Relaxed point defects in CoSi (P213)

Each is one defect in a periodic cell, named by the atoms that it adds and removes. Nearby atoms may have rearranged, and its site needn't be the most stable one. Unless it was free, the lattice is the bulk crystal's, which may come from another functional.

One interstitial He atom (Co8HeSi8), relaxed in r2SCAN with the lattice free:
17
Lattice="4.3735 4.4351 -0.0243 4.4042 -0.0549 4.4531 4.4685 -0.0707 -4.5174" pbc="T T T"
Co 5.025 0.335 -4.29
Co 8.445 2.601 -2.882
Si 6.321 1.737 -2.735
He 3.996 1.058 -2.618
Co 6.205 3.927 -1.902
Co 10.57 3.942 -1.837
Si 8.346 4.269 -1.464
Si 4.846 2.609 -0.559
Co 2.706 1.752 -0.539
Co 7.213 1.786 -0.536
Si 9.442 2.468 -0.358
Si 11.536 3.962 0.263
Co 5.01 0.486 0.413
Si 6.927 4.033 0.438
Co 8.368 2.927 1.658
Si 6.229 1.866 1.767
Si 4.062 0.495 2.59
